Relaxed surfaces of Ta2N (P-31m)

Miller indices refer to the conventional cell with roughly a = 5.3 Å, c = 4.9 Å. A slab's termination, or an adsorbate's site, needn't be the most stable one. Unless it was free, the lattice is the bulk crystal's, which may come from another functional.

A (21-31) slab (21 N and 42 Ta atoms), relaxed in r2SCAN with the first 23 atoms held:
63
Lattice="7.2314 0 0 2.4512 10.1143 0 0 0 26.198" pbc="T T F"
N 5.552 0.223 10.991
Ta 0.463 0.48 11.122
Ta 3.925 7.781 11.405
Ta 8.209 8.294 11.666
Ta 1.988 5.481 11.95
N 4.13 5.738 12.08
Ta 6.273 5.995 12.211
N 4.388 9.645 12.353
Ta 7.283 3.181 12.495
N 2.194 3.438 12.625
Ta 4.336 3.695 12.756
Ta 5.347 0.881 13.039
Ta 2.399 1.395 13.3
Ta 5.861 8.696 13.584
N 8.003 8.953 13.715
Ta 2.914 9.21 13.845
N 5.81 2.746 13.987
Ta 3.925 6.396 14.129
N 6.067 6.653 14.259
Ta 8.209 6.91 14.39
Ta 1.988 4.096 14.674
Ta 6.273 4.61 14.935
Ta 7.283 1.797 15.218
N 7.43 3.785 7.648
N 7.186 0 7.654
Ta 5.422 3.552 7.778
Ta 2.181 4.127 8.021
Ta 3.28 1.345 8.386
Ta 7.647 1.8 8.418
Ta 3.857 9.217 8.745
N 6.023 9.393 8.651
Ta 8.165 9.68 8.911
N 3.811 3.272 9.079
N 4.125 7.176 9.275
Ta 2.037 6.892 9.358
Ta 6.196 7.492 9.575
Ta 7.269 4.587 9.728
Ta 4.341 5.153 9.935
Ta 5.311 2.263 10.306
N 7.461 2.514 10.449
Ta 2.365 2.829 10.574
N 7.709 6.442 10.694
Ta 5.881 10.033 10.892
N 2.174 2.052 15.373
Ta 4.323 2.336 15.471
N 2.484 5.95 15.671
Ta 7.823 9.573 15.761
N 2.745 9.884 15.893
Ta 4.899 10.111 16.02
Ta 5.864 7.238 16.42
Ta 2.936 7.798 16.628
Ta 4.004 4.891 16.771
Ta 8.171 5.483 17.032
N 6.083 5.217 17.074
N 6.402 9.136 17.283
Ta 2.039 2.716 17.379
Ta 6.352 3.163 17.504
N 4.184 2.992 17.722
Ta 7.313 0.453 17.87
Ta 4.467 0.947 18.026
Ta 8.032 8.283 18.345
Ta 4.764 8.933 18.569
N 2.776 8.623 18.719

A (11-22) slab (18 N and 36 Ta atoms), relaxed in r2SCAN with the first 24 atoms held:
54
Lattice="7.2314 0 0 0 9.1664 0 0 0 25.4067" pbc="T T F"
Ta 2.119 0 10.744
Ta 2.119 3.056 10.744
Ta 2.119 6.111 10.744
N 0 0 11.057
N 3.616 1.528 11.057
N 3.616 7.639 11.057
Ta 5.112 0 11.369
Ta 5.112 3.056 11.369
Ta 5.112 6.111 11.369
Ta 0.183 1.528 12.547
Ta 0.182 4.583 12.547
Ta 0.183 7.639 12.547
N 1.679 3.055 12.86
N 5.295 4.583 12.86
N 1.679 6.111 12.86
Ta 3.176 1.528 13.173
Ta 3.176 4.583 13.173
Ta 3.176 7.639 13.173
Ta 5.477 0 14.35
Ta 5.477 3.056 14.35
Ta 5.477 6.111 14.35
N 3.358 0 14.663
N 6.974 1.528 14.663
N 6.974 7.639 14.663
N 0.606 1.607 7.563
N 0.606 7.56 7.563
N 3.754 0 7.663
Ta 1.696 0 7.831
Ta 1.796 3.097 7.93
Ta 1.796 6.069 7.93
Ta 4.063 1.528 8.923
Ta 4.063 7.639 8.923
Ta 4.121 4.583 9.09
N 5.576 3.063 9.179
N 5.576 6.103 9.179
N 2.029 4.583 9.365
Ta 7.044 1.533 9.498
Ta 7.044 7.634 9.498
Ta 7.052 4.583 9.573
Ta 1.218 3.079 14.945
Ta 1.218 6.088 14.945
Ta 1.264 0 14.964
Ta 3.546 1.565 16.159
Ta 3.547 4.583 16.156
Ta 3.546 7.602 16.159
N 1.362 4.583 16.505
N 4.996 3.055 16.596
N 4.996 6.111 16.596
Ta 6.544 1.579 16.717
Ta 6.475 4.583 16.668
Ta 6.544 7.587 16.717
Ta 1.572 0 17.721
Ta 1.526 2.831 17.669
Ta 1.526 6.335 17.669
